Relaxed structures: amorphous Ti69Hf25Al6 oxide

A learned potential made each cell by melting and quenching, and DFT then relaxed it at 0 K.

A cell of the glass, with its volume free (Al2Hf8O65Ti23), relaxed in r2SCAN+rVV10:
98
Lattice="10.3624 0 0 0 10.3624 0 0 0 10.3624" pbc="T T T"
O 2.56 3.676 0.108
O 0.86 6.068 0.18
O 6.523 0.682 0.31
O 7.313 8.316 0.339
O 8.154 3.437 0.368
Ti 9.854 2.343 0.749
O 3.453 1.207 1.143
O 4.405 5.369 1.254
O 8.762 6.434 1.26
Hf 1.097 7.607 1.347
O 4.882 9.173 1.265
Hf 4.008 3.189 1.49
O 1.673 9.707 1.474
O 8.903 0.904 1.599
Ti 4.674 7.136 1.586
O 6.125 2.625 1.726
O 9.778 8.803 1.735
O 10.027 3.915 1.992
O 0.799 1.816 2.072
O 2.989 7.622 2.147
Ti 7.104 0.882 2.193
Ti 8.079 8.084 2.196
O 6.234 7.221 2.605
Hf 3.473 10.011 2.588
Ti 0.265 0.027 2.682
O 2.411 3.85 2.811
Ti 9.127 5.325 2.873
O 7.299 9.601 3.015
O 0.426 6.662 3.117
O 5.21 0.657 3.329
O 7.38 4.914 3.263
Ti 0.776 3.141 3.422
O 4.752 3.7 3.425
O 7.731 2.054 3.493
Al 6.495 3.384 3.462
O 1.928 0.144 3.771
O 8.495 7.094 3.786
O 4.225 8.78 4.106
O 10.117 9.348 4.185
O 10.285 1.579 4.444
O 9.845 4.232 4.386
Ti 3.361 4.611 4.368
Ti 6.581 6.615 4.449
O 4.787 6.179 4.582
Ti 5.752 9.876 4.683
O 2.339 6.136 4.786
Ti 0.161 7.505 4.795
O 1.785 3.612 5.164
O 6.816 3.246 5.33
Ti 3.412 7.515 5.276
Hf 8.499 1.976 5.384
O 6.565 8.234 5.404
O 1.655 8.435 5.482
O 7.162 0.423 5.644
Hf 0.988 0.042 5.718
O 2.418 1.315 6.026
O 4.154 4.064 5.961
O 7.292 5.645 5.975
Al 0.438 4.369 6.066
O 10.309 6.054 6.12
O 4.633 10.17 6.137
O 9.174 8.089 6.187
O 9.403 0.503 6.668
O 9.459 3.303 6.782
Ti 5.928 3.912 6.814
Hf 2.931 2.842 7.029
Ti 8.583 6.44 6.951
O 3.684 7.664 7.045
Hf 7.818 9.325 7.018
O 5.057 2.296 7.304
O 1.5 4.18 7.619
Ti 4.72 0.521 7.728
O 5.332 5.311 7.867
O 1.228 10.199 7.879
O 7.485 7.477 8.074
O 7.079 3.411 8.27
O 6.354 10.128 8.296
Ti 9.94 0.38 8.563
O 3.182 1.512 8.607
Ti 8.936 3.553 8.561
O 9.005 5.528 8.581
Ti 3.353 7.697 8.832
O 9 9.315 8.759
O 8.66 1.733 9.123
O 3.086 5.878 9.069
O 4.112 9.591 9.099
Ti 1.549 4.729 9.546
Ti 4.9 5.288 9.589
O 0.055 3.51 9.668
O 1.954 8.392 9.774
Hf 2.34 0.182 9.886
Ti 7.997 6.657 9.859
O 5.083 3.424 9.976
O 4.875 7.344 9.967
O 0.54 1.017 10.09
Ti 6.768 2.549 10.11
O 6.698 5.609 10.14
Ti 5.889 9.349 10.1

A cell of the glass, with its volume free (Al2Hf9O67Ti23), relaxed in r2SCAN+rVV10:
101
Lattice="10.5768 0 0 0 10.5768 0 0 0 10.5768" pbc="T T T"
Ti 1.567 2.705 0.034
O 4.995 4.145 0.067
O 5.063 10.57 0.115
O 3.083 1.811 0.372
O 9.093 4.725 0.593
Ti 7.914 6.019 0.692
O 0.669 0.776 0.794
Ti 9.299 8.734 0.946
O 2.853 9.072 1.058
O 1.501 6.29 1.161
O 0.465 8.704 1.255
O 9.184 2.071 1.38
O 5.855 2.367 1.43
O 0.998 3.541 1.531
Hf 6.873 0.591 1.649
O 6.241 5.863 1.702
O 6.352 9.152 1.719
Al 4.517 9.382 1.673
O 8.811 10.292 1.755
Ti 9.452 3.764 2.133
Ti 5.431 4.122 2.056
O 8.419 7.347 2.117
Ti 1.847 7.794 2.166
O 3.621 4.436 2.461
Ti 10.362 0.845 2.558
Ti 1.689 4.882 2.61
O 4.59 0.145 2.814
O 4.396 7.991 2.846
O 7.877 4.04 2.945
O 10.42 5.293 2.906
Hf 6.602 7.643 3.145
O 1.419 0.166 3.34
O 7.283 1.336 3.482
O 10.352 2.437 3.488
O 2.353 6.512 3.512
O 0.475 8.029 3.552
O 3.199 2.145 3.871
O 5.498 3.77 3.915
Ti 3.239 0.406 3.961
O 9.566 10.53 4.094
O 1.632 4.057 4.336
Hf 9.925 6.513 4.444
O 7.101 9.189 4.447
Ti 3.635 3.798 4.454
O 5.454 6.671 4.536
Ti 3.672 7.315 4.537
O 7.944 6.821 4.685
O 2.743 9.049 4.678
Ti 7.983 0.483 4.93
Hf 7.395 3.373 4.864
Hf 0.654 9.584 4.986
Ti 0.049 3.128 5.226
O 9.411 4.42 5.152
O 8.831 2.056 5.59
O 3.563 5.471 5.585
O 9.709 8.404 5.609
O 6.252 1.737 5.805
O 3.553 0.463 5.906
Ti 7.908 8.29 5.932
O 0.57 0.844 5.999
O 0.531 6.29 5.982
O 3.93 3.141 6.165
O 6.766 4.538 6.281
Hf 5.449 5.927 6.447
O 4.09 7.827 6.422
O 7.824 10.132 6.622
Ti 4.83 1.606 6.906
O 1.402 8.842 6.873
Ti 3.311 9.362 6.88
O 0.997 3.197 6.966
O 6.647 7.438 7.08
Ti 0.465 7.299 7.475
Hf 2.73 4.187 7.623
O 5.043 10.204 7.567
Ti 0.386 1.48 7.696
O 9.093 7.417 7.766
O 4.504 5.274 8.142
O 1.729 5.948 8.06
Ti 7.462 0.465 8.294
O 9.19 1.067 8.259
O 3.703 2.494 8.431
O 6.079 1.724 8.47
O 1.452 0.453 8.65
Ti 7.558 7.508 8.8
O 3.23 9.158 8.862
O 7.128 9.391 9.005
Ti 5.049 9.385 9.24
O 0.952 7.712 9.437
O 0.049 2.466 9.532
O 7.064 5.798 9.577
O 5.588 7.698 9.618
O 2.104 4.252 9.706
Ti 4.994 5.842 9.832
Al 1.854 6.147 9.882
O 9.856 9.797 9.963
Hf 4.823 2.173 10.131
Hf 1.447 9.559 10.093
O 7.653 0.953 10.299
Ti 9.558 1.08 10.294
O 3.508 6.539 10.345
O 8.676 7.466 10.306

A cell of the glass, with its volume free (Al2Hf8O65Ti23), relaxed in r2SCAN+rVV10:
98
Lattice="10.4599 0 0 0 10.4599 0 0 0 10.4599" pbc="T T T"
O 9.321 0.903 0.197
O 6.471 6.526 0.163
O 6.866 0.434 0.309
O 2.986 6.277 0.346
O 4.263 0.19 0.363
Hf 7.217 4.632 0.366
O 8.291 8.221 0.373
Ti 2.543 10.366 0.427
O 10.323 3.938 0.727
O 0.288 6.624 0.832
O 3.529 2.825 1.09
Ti 1.542 2.937 1.208
O 5.401 4.469 1.401
Ti 1.973 7.555 1.405
O 1.645 0.991 1.688
O 8.004 3.168 1.664
O 5.112 8.422 1.736
Hf 8.099 1.068 1.8
Ti 5.385 10.315 1.793
O 8.385 5.768 1.946
Hf 7.018 7.653 1.874
O 2.639 9.218 2.067
O 5.826 1.698 2.234
O 2.044 4.327 2.205
Al 9.784 6.945 2.446
Ti 9.397 4.173 2.483
O 7.127 9.712 2.484
Ti 4.751 3.077 2.593
O 0.586 8.147 2.635
O 9.616 0.015 2.747
O 0.125 2.642 2.713
O 2.88 6.806 2.915
Hf 1.052 10.03 3.225
O 0.151 5.615 3.319
O 8.548 7.904 3.342
O 5.916 6.759 3.388
O 4.581 10.108 3.544
Ti 1.966 5.319 3.736
Hf 4.261 8.063 3.661
O 7.742 1.108 4.011
O 3.8 2.181 3.987
O 6.269 3.725 4.03
O 3.973 4.704 4.033
Ti 8.516 9.635 4.139
O 9.034 3.887 4.247
O 1.56 1.069 4.517
Ti 0.425 2.484 4.529
O 2.464 9.015 4.734
Ti 7.677 2.726 4.782
O 1.693 3.739 4.802
Ti 5.894 5.501 4.773
O 10.106 9.603 5.049
Hf 3.66 0.469 5.258
Ti 3.687 3.495 5.419
O 4.686 6.938 5.441
O 7.51 5.813 5.529
O 2.137 6.346 5.461
O 9.527 2.015 5.669
O 10.24 7.267 5.83
O 7.704 9.304 5.913
Ti 1.526 8.025 6.047
O 4.931 9.647 6.134
O 4.56 2.042 6.304
O 5.057 4.618 6.36
Ti 9.084 5.963 6.41
O 7.324 2.862 6.552
Ti 3.652 5.993 6.729
O 2.437 0.45 6.879
O 2.696 4.264 6.894
Ti 9.276 8.99 7.014
O 9.58 4.438 7.244
O 2.894 7.743 7.34
Ti 6.269 9.44 7.296
Ti 9.248 2.604 7.427
O 0.628 9.036 7.511
O 9.498 0.561 7.747
O 8.665 7.2 7.688
O 0.742 2.436 7.751
Ti 1.02 0.496 7.91
Hf 5.781 2.598 7.912
O 6.259 0.654 8.138
Al 2.231 3.242 8.271
O 6.036 7.993 8.358
O 8.11 9.293 8.536
O 3.905 5.828 8.589
O 1.041 6.265 8.691
O 3.896 2.88 8.781
O 8.043 2.469 8.886
Ti 2.56 7.098 9.112
Ti 7.616 7.458 9.345
Ti 8.11 0.6 9.384
O 5.974 4.058 9.372
O 1.739 0.814 9.517
O 8.692 5.579 9.679
O 1.86 3.963 9.862
Ti 0.047 5.368 9.993
Hf 4.049 4.422 10.249
O 2.094 8.591 10.189

A cell of the glass, with its volume free (Al2Hf8O65Ti23), relaxed in r2SCAN+rVV10:
98
Lattice="10.3847 0 0 0 10.3847 0 0 0 10.3847" pbc="T T T"
O 0.505 0.544 0.053
Al 9.297 1.286 0.223
O 3.725 2.609 0.236
O 1.705 5.745 0.447
O 5.514 8.844 0.516
O 2.347 8.887 0.478
Ti 6.99 7.72 0.577
O 4.314 5.193 0.762
O 8.557 8.576 0.865
O 7.346 3.763 1.134
Ti 0.359 4.021 1.169
O 9.802 2.611 1.342
Ti 1.714 7.376 1.281
O 8.216 0.661 1.569
Hf 3.876 9.539 1.711
Hf 6.005 5.124 1.783
Hf 6.68 1.949 1.932
O 2.527 0.78 1.953
Ti 3.597 2.29 2.118
O 3.476 7.435 2.089
O 5.043 0.801 2.203
O 2.076 3.625 2.161
O 6.57 7.1 2.305
O 9.943 5.272 2.382
O 5.181 3.318 2.511
Ti 9.051 9.597 2.514
O 0.35 9.873 2.523
O 1.223 7.29 3.125
O 8.986 7.943 3.458
O 3.071 9.342 3.621
Ti 10.143 6.391 3.732
Hf 1.677 0.4 3.841
O 7.551 2.408 3.814
O 6.721 5.141 3.767
O 3.096 2.117 4.016
Ti 3.151 7.305 4.006
O 0.36 2.149 4.244
O 2.947 5.518 4.164
O 8.832 0.163 4.288
Hf 1.836 3.882 4.335
Ti 6.634 6.991 4.364
O 4.937 7.345 4.456
Al 6.838 3.738 4.798
O 0.278 4.989 4.919
Ti 9.043 1.932 4.953
O 7.202 8.684 5.003
O 5.233 0.488 5.286
O 0.555 9.477 5.266
Ti 9.156 8.819 5.377
O 5.28 3.361 5.539
O 9.549 7.007 5.593
Ti 4.077 1.734 5.683
O 8.418 3.835 5.668
O 2.548 0.506 5.848
O 2.587 7.877 5.894
O 7.166 6.224 6.1
O 2.522 3.361 6.177
O 7.599 1.425 6.489
Ti 9.128 5.36 6.53
Hf 6.498 9.899 6.468
Ti 1.82 9.435 6.678
O 4.548 5.841 6.802
O 10.17 1.88 6.862
O 8.574 9.561 6.977
Ti 4.572 4.032 7.249
O 5.521 8.283 7.191
O 4.468 2.068 7.522
Ti 3.45 7.17 7.496
O 0.135 4.714 7.618
Ti 8.792 1.17 7.807
Hf 1.373 3.052 7.872
Hf 6.358 6.383 8.008
O 8.056 5.132 8.122
O 9.636 7.112 8.116
O 3.194 9.073 8.079
O 0.637 9.441 8.183
O 1.989 6.557 8.262
O 5.867 0.089 8.375
O 2.126 1.306 8.429
O 5.827 4.295 8.443
O 3.12 4.168 8.496
O 7.393 7.974 9.045
Ti 4.908 9.016 9.029
Ti 0.409 6.117 9.1
O 4.632 7.119 9.067
O 8.743 2.497 9.239
Ti 9.285 8.602 9.226
O 8.726 0.038 9.335
Ti 4.832 1.55 9.333
Ti 1.803 10.272 9.503
Ti 8.01 4.234 9.748
O 1.196 3.522 9.881
O 3.912 0.089 10.029
O 9.551 5.002 10.224
O 6.256 1.846 10.281
Ti 3.013 4.334 10.323
O 0.222 7.66 10.284
O 6.846 5.905 10.356

A cell of the glass, with its volume free (Al2Hf9O67Ti23), relaxed in r2SCAN+rVV10:
101
Lattice="10.5842 0 0 0 10.5842 0 0 0 10.5842" pbc="T T T"
O 6.355 9.504 0.103
O 9.152 5.31 0.293
Ti 7.026 7.888 0.322
O 4.043 4.003 0.519
Ti 10.191 10.032 0.601
O 6.411 1.965 0.736
O 1.603 9.603 0.694
O 8.546 0.285 0.901
O 3.554 1.679 0.941
O 5.367 7.061 1.094
O 6.691 4.806 1.204
Ti 1.951 0.779 1.348
O 9.416 2.917 1.306
Hf 10.531 4.683 1.532
O 10.218 8.484 1.558
O 2.141 4.539 1.889
O 7.742 8.026 1.928
O 0.033 0.454 2.152
Ti 3.481 3.173 2.291
O 2.963 7.613 2.405
Ti 1.457 8.66 2.353
Ti 8.941 1.497 2.537
O 0.54 6.455 2.577
O 1.839 2.146 2.672
O 5.232 3.612 2.829
Ti 4.894 7.591 2.794
O 2.51 10.166 2.84
Al 6.909 4.607 2.935
O 8.607 5.507 2.929
O 7.303 0.575 3.093
O 7.743 3.007 3.16
Hf 9.309 7.476 3.153
O 5.175 9.398 3.16
Ti 6.023 1.952 3.37
Hf 2.4 5.861 3.391
O 4.221 1.425 3.523
O 0.017 3.993 3.648
O 4.425 6.05 3.592
Ti 6.865 9.475 3.985
O 0.625 8.624 4.079
O 8.781 9.276 4.124
O 2.779 3.934 4.242
O 6.596 7.557 4.192
O 9.847 1.473 4.272
Ti 3.348 0.037 4.476
Hf 1.122 2.505 4.484
Hf 9.111 4.67 4.824
O 6.898 4.974 4.752
O 1.589 0.535 5.04
O 6.094 2.297 5.075
O 9.475 6.656 5.07
Hf 10.291 10.169 5.147
O 3.525 9.004 5.238
O 2.081 6.135 5.373
O 6.527 10.039 5.614
Ti 6.558 6.689 5.888
O 8.434 3.236 6.091
Ti 2.902 4.507 6.13
O 2.038 2.839 6.317
Ti 6.382 3.591 6.299
O 4.068 0.96 6.351
O 10.562 4.763 6.363
O 4.872 6.797 6.392
O 4.563 4.076 6.533
Hf 0.465 6.941 6.47
O 10.092 8.793 6.662
Ti 3.656 8.146 6.854
O 9.55 0.668 6.986
O 7.06 5.3 7.121
O 7.687 7.648 7.126
Hf 5.695 0.2 7.282
Al 2.947 1.786 7.41
O 6.705 2.152 7.437
O 1.991 7.838 7.411
Ti 8.619 2.183 7.581
O 2.003 4.92 7.843
O 4.666 9.199 7.862
O 1.897 0.517 7.978
Ti 8.79 9.086 8.078
O 10.526 2.673 8.158
O 10.041 6.409 8.177
Ti 0.033 4.539 8.277
Ti 8.091 6.229 8.429
O 7.447 10.261 8.363
O 8.689 4.29 8.642
Ti 0.383 0.909 8.703
O 3.384 2.802 8.843
O 5.353 0.949 9.237
O 10.078 9.91 9.259
O 8.307 1.882 9.466
Ti 2.716 4.5 9.547
O 8.438 7.981 9.534
O 5.998 3.83 9.564
O 3.808 5.926 9.57
O 6.664 6.353 9.611
O 0.947 4.505 10.11
Ti 7.077 0.551 10.243
Ti 4.874 2.422 10.186
O 0.805 1.235 10.46
Hf 7.95 3.694 10.542
Ti 5.316 5.415 10.549

A cell of the glass, with its volume free (Al2Hf8O65Ti23), relaxed in r2SCAN+rVV10:
98
Lattice="10.4965 0 0 0 10.4965 0 0 0 10.4965" pbc="T T T"
O 6.943 1.437 0.029
Ti 9.312 3.778 0.096
O 8.211 9.705 0.51
Hf 1.176 1.331 0.591
O 5.292 9.893 1.036
Ti 6.018 5.166 1.077
O 10.285 4.851 1.241
O 7.052 6.502 1.44
O 2.548 0.093 1.497
O 10.083 0.611 1.527
O 8.769 2.759 1.627
O 1.69 2.912 1.595
Ti 9.996 9.186 1.572
Hf 7.977 0.853 1.714
O 1.672 6.853 1.734
O 4.493 5.781 1.979
O 9.595 7.366 2.021
O 6.574 3.842 2.51
Ti 0.197 5.971 2.646
O 3.527 8.461 2.658
O 8.26 9.55 2.837
Ti 3.275 6.695 2.857
O 0.649 9.205 2.947
Ti 5.191 9.854 2.925
O 6.336 1.011 3.015
O 3.973 2.773 3.041
Hf 7.82 7.315 3.142
Al 2.326 9.924 3.242
Ti 2.198 3.129 3.303
Hf 8.77 3.554 3.445
O 2.074 5.068 3.446
O 8.996 5.523 3.472
Ti 5.631 2.78 3.695
O 6.106 8.476 3.805
O 1.63 1.18 3.855
O 8.912 1.379 3.95
O 3.956 10.479 3.981
O 0.164 3.28 4.118
O 6.706 6.225 4.472
O 0.674 6.65 4.585
Ti 8.414 10.122 4.65
O 3.771 6.834 4.819
O 8.806 8.214 4.759
Ti 0.234 1.521 4.908
O 1.929 9.031 4.929
O 7.467 3.303 4.95
O 5.186 4.249 4.964
Al 5.522 7.364 5.211
Ti 0.13 8.315 5.211
O 2.661 3.496 5.294
O 10.106 10.263 5.407
O 5.395 1.846 5.547
Hf 2.082 5.479 5.669
O 7.198 0.188 5.884
Ti 6.873 4.999 5.917
Ti 3.127 8.44 6.135
Ti 4.211 3.291 6.211
O 5.024 8.789 6.204
O 8.561 5.401 6.307
Ti 7.441 2.065 6.473
O 0.987 1.899 6.589
O 5.882 6.398 6.802
Hf 5.068 0.266 6.901
O 0.61 4.78 6.878
O 2.312 7.115 6.947
O 10.138 7.861 6.902
O 9.089 2.414 6.999
O 3.089 10.121 6.987
O 3.604 4.716 7.324
O 3.827 1.899 7.437
O 6.472 3.615 7.394
Ti 9.561 6.085 7.729
Ti 2.116 0.974 7.824
Ti 0.13 3.253 7.874
O 6.669 1.244 8.045
O 0.731 10.224 8.067
O 8.523 9.608 8.387
Ti 6.288 6.643 8.646
O 8.101 6.584 8.644
Ti 10.144 8.931 8.578
O 1.832 2.996 8.671
O 9.651 4.53 8.856
Ti 3.303 4.084 9.032
O 0.217 7.002 9.018
O 4.878 10.418 8.966
O 6.098 8.259 9.192
Ti 6.365 2.795 9.317
Hf 6.934 10.048 9.525
O 2.495 0.771 9.637
O 10.199 2.344 9.839
O 5.401 5.574 9.835
O 4.694 3.079 9.85
O 2.537 5.382 9.909
O 3.195 8.408 9.937
O 7.42 4.006 10.26
Hf 1.736 7.167 10.26
Ti 3.772 10.013 10.45
O 0.409 8.972 10.473
